Relaxed structures: MgI2 on ZrS3

In the stack, the two sheets are strained by up to about 3% to share a cell.

The stack (I22Mg11S54Zr18), relaxed in r2SCAN+rVV10:
105
Lattice="10.9513 0 0 0.3943 15.2225 0 0 0 26.9102" pbc="T T F"
S 2.82 2.216 6.993
S 6.47 2.217 6.993
S 10.12 2.216 6.993
S 2.827 4.279 6.999
S 6.477 4.28 6.998
S 10.128 4.279 6.998
S 2.95 7.297 6.992
S 6.601 7.297 6.992
S 10.251 7.297 6.993
S 2.956 9.359 7.001
S 6.607 9.359 7.001
S 10.258 9.359 7.001
S 3.083 12.363 6.991
S 6.733 12.363 6.991
S 10.383 12.363 6.992
S 3.092 14.425 6.996
S 6.742 14.425 6.997
S 10.392 14.425 6.997
Zr 0.998 3.244 8.56
Zr 4.648 3.246 8.562
Zr 8.299 3.246 8.56
Zr 1.129 8.322 8.564
Zr 4.78 8.323 8.563
Zr 8.43 8.323 8.563
Zr 1.261 13.393 8.56
Zr 4.912 13.393 8.561
Zr 8.562 13.393 8.562
S 0.928 0.704 9.481
S 4.579 0.706 9.481
S 8.229 0.709 9.481
S 1.065 5.782 9.482
S 4.715 5.787 9.482
S 8.365 5.787 9.482
S 1.193 10.858 9.49
S 4.844 10.858 9.49
S 8.495 10.859 9.49
S 2.822 3.244 10.427
S 6.475 3.247 10.427
S 10.123 3.245 10.427
S 2.954 8.319 10.433
S 6.604 8.322 10.434
S 10.254 8.32 10.433
S 3.085 13.391 10.433
S 6.735 13.394 10.433
S 10.388 13.392 10.433
Zr 2.752 0.703 11.348
Zr 10.052 0.708 11.349
Zr 6.402 0.711 11.35
Zr 2.892 5.779 11.351
Zr 6.542 5.789 11.35
Zr 10.193 5.783 11.351
Zr 3.019 10.853 11.361
Zr 6.671 10.86 11.361
Zr 10.32 10.856 11.363
S 0.931 1.745 12.892
S 4.575 1.744 12.903
S 8.232 1.728 12.941
S 4.72 4.74 12.899
S 8.364 4.741 12.894
S 1.063 4.755 12.934
S 1.077 6.818 12.903
S 4.718 6.801 12.939
S 8.376 6.802 12.935
S 1.188 9.822 12.931
S 4.851 9.824 12.926
S 8.492 9.822 12.929
S 1.198 11.884 12.936
S 4.838 11.887 12.924
S 8.501 11.885 12.942
S 1.313 14.906 12.93
S 4.971 14.905 12.929
S 8.612 14.889 12.89
I 4.987 1.089 16.587
I 1.035 2.484 16.585
I 8.028 3.857 16.578
I 4.084 5.246 16.58
I 11.077 6.627 16.566
I 7.145 8.011 16.557
I 3.194 9.396 16.553
I 10.21 10.778 16.557
I 6.27 12.165 16.551
I 2.323 13.543 16.564
I 9.332 14.93 16.572
Mg 0.304 0.172 18.239
Mg 7.326 1.54 18.244
Mg 10.355 4.332 18.236
Mg 2.471 7.08 18.214
Mg 9.485 8.474 18.247
Mg 5.544 9.855 18.213
Mg 8.583 12.62 18.233
Mg 4.642 14.003 18.243
Mg 3.37 2.949 18.253
Mg 6.432 5.707 18.255
Mg 1.585 11.233 18.25
I 2.646 0.63 19.903
I 9.652 2.018 19.905
I 5.708 3.398 19.908
I 1.753 4.789 19.903
I 8.764 6.17 19.909
I 4.815 7.556 19.894
I 0.872 8.929 19.902
I 7.875 10.318 19.897
I 3.933 11.697 19.895
I 10.932 13.084 19.899
I 6.988 14.465 19.902
